Relaxed crystal structures

K2Ni2F9 (P-3m1), relaxed in r2SCAN+U:
{"group": "P-3m1", "cell": {"a": 5.42, "c": 7.059}, "sites": [["K", "2d", "1/3", "2/3", 0.3523], ["Ni", "2d", "1/3", "2/3", 0.8481], ["F", "3e", 0.5, 0, 0], ["F", "6i", 0.1803, 0.8197, 0.7004]]}

ZnNiF5 (C2), relaxed in r2SCAN+U:
{"group": "C2", "cell": {"a": 4.711, "b": 14.468, "c": 4.547, "beta": 91.29}, "sites": [["Ni", "2a", 0, 0.592, 0], ["Ni", "2b", 0, 0.1846, 0.5], ["Zn", "2a", 0, 0.812, 0], ["Zn", "2b", 0, 0.4051, 0.5], ["F", "4c", 0.3401, 0.0074, 0.222], ["F", "4c", 0.8041, 0.0922, 0.246], ["F", "4c", 0.3367, 0.1842, 0.216], ["F", "4c", 0.828, 0.2868, 0.274], ["F", "4c", 0.3155, 0.3953, 0.2568]]}

CuNiF5 (C2), relaxed in r2SCAN+U:
{"group": "C2", "cell": {"a": 4.702, "b": 14.233, "c": 4.531, "beta": 90.6}, "sites": [["Cu", "2a", 0, 0, 0], ["Cu", "2a", 0, 0.2153, 0], ["Ni", "2b", 0, 0.6004, 0.5], ["Ni", "2b", 0, 0.8176, 0.5], ["F", "4c", 0.1649, 0.9115, 0.7577], ["F", "4c", 0.1678, 0.1092, 0.781], ["F", "4c", 0.1765, 0.3027, 0.7626], ["F", "4c", 0.1794, 0.7087, 0.7309], ["F", "4c", 0.1865, 0.5092, 0.7459]]}

CdNiF5 (P-1), relaxed in r2SCAN+U:
{"group": "P-1", "cell": {"a": 5.321, "b": 5.239, "c": 7.521, "alpha": 111.06, "beta": 111.36, "gamma": 70.97}, "sites": [["Ni", "1a", 0, 0, 0], ["Ni", "1b", 0, 0, 0.5], ["Cd", "2i", 0.4579, 0.5473, 0.2553], ["F", "2i", 0.1228, 0.9588, 0.2752], ["F", "2i", 0.2645, 0.6783, 0.9515], ["F", "2i", 0.7509, 0.7949, 0.9277], ["F", "2i", 0.233, 0.636, 0.4973], ["F", "2i", 0.2908, 0.1411, 0.66]]}

BeNiF5 (P1), relaxed in r2SCAN+U:
{"group": "P1", "cell": {"a": 4.732, "b": 7.014, "c": 4.555, "alpha": 89.05, "beta": 89.37, "gamma": 70.53}, "sites": [["Ni", "1a", 0.3995, 0.201, 0], ["Ni", "1a", 0.8001, 0.4014, 0.4968], ["Be", "1a", 0.2734, 0.8, 0.3159], ["Be", "1a", 0.9223, 0.8004, 0.8225], ["F", "1a", 0.3402, 0.0058, 0.2312], ["F", "1a", 0.6485, 0.0106, 0.7667], ["F", "1a", 0.7039, 0.1993, 0.2361], ["F", "1a", 0.0936, 0.2035, 0.7665], ["F", "1a", 0.1466, 0.3878, 0.2242], ["F", "1a", 0.4651, 0.391, 0.7737], ["F", "1a", 0.5373, 0.6138, 0.2524], ["F", "1a", 0.8425, 0.6215, 0.7249], ["F", "1a", 0.1917, 0.8188, 0.644], ["F", "1a", 0.9947, 0.798, 0.1487]]}

BeNiF5 (P1), relaxed in r2SCAN+U:
{"group": "P1", "cell": {"a": 5.025, "b": 5.011, "c": 7.049, "alpha": 112.91, "beta": 108.19, "gamma": 89.86}, "sites": [["Ni", "1a", 0, 0, 0], ["Ni", "1a", 0.5004, 0.4993, 0.0002], ["Be", "1a", 0.2073, 0.3359, 0.5055], ["Be", "1a", 0.7061, 0.6648, 0.5041], ["F", "1a", 0.2021, 0.3373, 0.0677], ["F", "1a", 0.7974, 0.6618, 0.9309], ["F", "1a", 0.722, 0.1987, 0.0624], ["F", "1a", 0.2779, 0.7998, 0.9365], ["F", "1a", 0.1503, 0.0454, 0.2801], ["F", "1a", 0.8515, 0.9601, 0.7217], ["F", "1a", 0.6623, 0.7476, 0.3115], ["F", "1a", 0.3378, 0.242, 0.6911], ["F", "1a", 0.4203, 0.5634, 0.5112], ["F", "1a", 0.9189, 0.4421, 0.5078]]}

Li2Ni2F9 (P1), relaxed in r2SCAN+U:
{"group": "P1", "cell": {"a": 4.826, "b": 4.835, "c": 6.717, "alpha": 83.81, "beta": 103.79, "gamma": 119.36}, "sites": [["Ni", "1a", 0.381, 0.667, 0.143], ["Ni", "1a", 0.8302, 0.3365, 0.4755], ["Li", "1a", 0.6122, 0.3277, 0.8499], ["Li", "1a", 0.9415, 0.9909, 0.838], ["F", "1a", 0.3153, 0.9755, -0.016], ["F", "1a", 0.0159, 0.3375, -0.0026], ["F", "1a", 0.644, 0.6717, -0.0204], ["F", "1a", 0.4797, 0.3577, 0.3194], ["F", "1a", 0.7555, 1.0142, 0.3175], ["F", "1a", 0.0979, 0.6386, 0.3243], ["F", "1a", 0.1609, 0.3038, 0.6329], ["F", "1a", 0.8867, 0.6287, 0.6392], ["F", "1a", 0.5866, 0.0552, 0.6356]]}
